Relaxed surfaces of NaAlZn2Te4 (I-42m)

Miller indices refer to the conventional cell with roughly a = 6.4 Å, c = 12.2 Å. A slab's termination, or an adsorbate's site, needn't be the most stable one. Unless it was free, the lattice is the bulk crystal's, which may come from another functional.

A (101) slab (6 Al, 6 Na, 24 Te and 12 Zn atoms), relaxed in r2SCAN+rVV10:
48
Lattice="6.4039 0 0 0 13.6088 0 0 0 31.7718" pbc="T T F"
Na 0.863 0.954 8.243
Te 4.716 4.685 8.173
Te 1.539 11.517 8.212
Te 1.608 7.279 9.461
Zn 0.359 9.575 9.455
Zn 3.646 2.899 9.594
Te 4.68 0.491 9.72
Al 6.3 5.365 10.078
Al 3.076 12.043 10.201
Te 1.275 3.107 10.661
Te 4.527 9.91 10.749
Zn 3.135 7.758 11.582
Zn 6.34 1.009 11.795
Te 4.956 5.943 12.267
Te 1.726 12.755 12.351
Na 3.025 3.816 12.972
Na 6.281 10.556 13.025
Te 1.679 8.346 13.772
Te 4.834 1.637 13.886
Zn 6.365 6.434 14.473
Zn 3.169 13.263 14.522
Te 4.604 11.173 15.332
Te 1.422 4.372 15.355
Al 3.131 9.065 15.832
Al 6.333 2.307 15.94
Te 1.402 0.199 16.44
Te 4.624 7.001 16.417
Zn 6.37 11.718 17.249
Zn 3.163 4.939 17.298
Te 1.632 9.736 17.886
Te 4.881 3.027 17.999
Na 3.079 0.816 18.747
Na 6.227 7.557 18.799
Te 4.928 12.226 19.421
Te 1.754 5.43 19.505
Zn 3.138 10.364 19.977
Zn 6.337 3.615 20.19
Te 1.325 1.462 21.023
Te 4.477 8.266 21.111
Al 6.278 12.939 21.571
Al 3.098 6.008 21.694
Te 1.479 10.882 22.051
Zn 0.444 8.473 22.178
Zn 3.561 1.797 22.317
Te 4.81 4.093 22.311
Na 4.065 10.419 23.529
Te 1.514 6.688 23.598
Te 4.741 13.465 23.56

A (101) slab (3 Al, 3 Na, 12 Te and 6 Zn atoms), relaxed in r2SCAN+rVV10 with the first 11 atoms held:
24
Lattice="6.4039 0 0 -3.202 6.8044 0 0 0 30.9919" pbc="T T F"
Zn 0 1.142 11.648
Te -1.469 6.01 12.281
Na 3.202 3.791 13.061
Te 4.935 1.571 13.84
Zn 0 6.44 14.473
Te 1.469 4.38 15.338
Al 0 2.284 15.886
Te 1.469 0.188 16.434
Zn 3.202 4.933 17.299
Te 4.935 2.997 17.931
Na 3.202 0.777 18.711
Te -1.439 4.83 8.059
Na 1.088 1.04 8.326
Zn 3.683 3.104 9.446
Te 4.73 0.683 9.538
Al -0.051 5.44 10.172
Te 1.41 3.271 10.669
Te 1.812 5.399 19.44
Zn 0.026 3.573 20.196
Te 1.397 1.439 20.95
Al 3.186 6.084 21.613
Zn 3.66 1.825 22.232
Te -1.536 4.14 22.229
Te 1.456 6.615 23.416

A (101) slab (3 Al, 3 Na, 12 Te and 6 Zn atoms), relaxed in r2SCAN+rVV10 with the first 11 atoms held:
24
Lattice="6.4039 0 0 -3.202 6.8044 0 0 0 30.9919" pbc="T T F"
Zn 0 1.142 11.648
Te -1.469 6.01 12.281
Na 3.202 3.791 13.061
Te 4.935 1.571 13.84
Zn 0 6.44 14.473
Te 1.469 4.38 15.338
Al 0 2.284 15.886
Te 1.469 0.188 16.434
Zn 3.202 4.933 17.299
Te 4.935 2.997 17.931
Na 3.202 0.777 18.711
Te -1.47 4.867 8.076
Na 1.105 1.083 8.348
Te 4.729 0.713 9.551
Zn 3.743 3.16 9.567
Al -0.046 5.452 10.167
Te 1.398 3.281 10.675
Te 1.809 5.395 19.438
Zn 0.019 3.573 20.196
Te 1.39 1.436 20.944
Al 3.183 6.079 21.61
Zn 3.65 1.823 22.232
Te -1.542 4.135 22.232
Te 1.456 6.616 23.417

A (110) slab (3 Al, 3 Na, 12 Te and 6 Zn atoms), relaxed in r2SCAN+rVV10 with the first 8 atoms held:
24
Lattice="7.5201 0 0 -2.0667 7.2306 0 0 0 26.3267" pbc="T T F"
Te 6.25 0.958 11.938
Zn 3.76 0 12.124
Zn -1.033 3.615 12.124
Te 1.456 4.574 12.31
Na 0 0 14.388
Te 2.746 0.998 14.388
Al 2.727 3.615 14.388
Te 5.249 4.316 14.388
Te 1.282 4.705 6.944
Te 6.31 0.913 7.641
Zn -0.673 3.54 8.118
Zn 1.864 6.905 8.118
Na 2.497 3.789 9.537
Al 7.493 0.021 9.817
Te 2.477 0.829 9.955
Te 5.337 4.621 9.955
Te 1.478 4.557 16.486
Zn -1.04 3.641 16.647
Zn 1.667 7.229 16.647
Te 6.254 0.955 16.931
Al -1.626 6.898 18.343
Te 2.667 0.68 18.96
Te 5.533 4.48 18.96
Na 2.529 3.764 19.166

A (001) slab (3 Al, 3 Na, 12 Te and 6 Zn atoms), relaxed in r2SCAN+rVV10:
24
Lattice="6.4039 0 0 0 6.4039 0 0 0 32.8318" pbc="T T F"
Te 1.907 1.663 8.726
Te 4.497 4.74 8.726
Zn 0 3.202 8.849
Na 0 0 10.318
Al 3.202 3.202 10.419
Te 4.697 1.733 11.997
Te 1.707 4.671 11.997
Zn 3.202 0 13.399
Zn 0 3.202 13.428
Te 1.476 1.467 14.827
Te 4.928 4.937 14.827
Al 0 0 16.416
Na 3.202 3.202 16.416
Te 4.928 1.467 18.005
Te 1.476 4.937 18.005
Zn 3.202 0 19.433
Zn 0 3.202 19.404
Te 1.707 1.733 20.835
Te 4.697 4.671 20.835
Al 3.202 3.202 22.413
Na 0 0 22.514
Zn 0 3.202 23.983
Te 4.497 1.663 24.105
Te 1.907 4.74 24.105

A (102) slab (5 Al, 5 Na, 20 Te and 10 Zn atoms), relaxed in r2SCAN+rVV10 with the first 8 atoms held:
40
Lattice="6.4039 0 0 0 17.5565 0 0 0 23.8919" pbc="T T F"
Te 1.469 1.946 11.79
Al 0 4.106 11.946
Zn 0 8.496 11.946
Na 0 12.885 11.946
Te 1.733 15.237 11.922
Zn 0 17.274 11.946
Te 1.733 10.532 11.97
Te 1.469 6.267 12.102
Te 0.994 6.583 6.947
Te 2.099 2.562 7.367
Na 0.196 0.236 7.459
Te 1.607 10.798 7.608
Te 1.677 15.108 7.552
Zn 0.391 4.282 8.127
Al 0.239 8.667 8.113
Zn 0.38 13.03 8.27
Na 2.92 6.284 9.322
Te 4.588 13.027 9.633
Zn 3.127 1.963 9.672
Al 3.14 15.273 9.675
Te 4.87 4.095 9.846
Te 4.774 8.668 9.849
Zn 3.187 10.803 9.779
Te 4.72 17.354 9.8
Te 4.87 4.118 14.046
Te 4.774 17.101 14.043
Te 4.72 8.415 14.091
Zn 3.187 14.967 14.113
Zn 3.127 6.25 14.22
Al 3.14 10.497 14.217
Te 4.588 12.742 14.259
Na 2.92 1.929 14.57
Zn 0.38 12.739 15.622
Zn 0.391 3.93 15.765
Al 0.239 17.102 15.779
Te 1.677 10.662 16.34
Te 1.607 14.971 16.284
Na 0.196 7.977 16.433
Te 2.099 5.651 16.525
Te 0.994 1.63 16.945
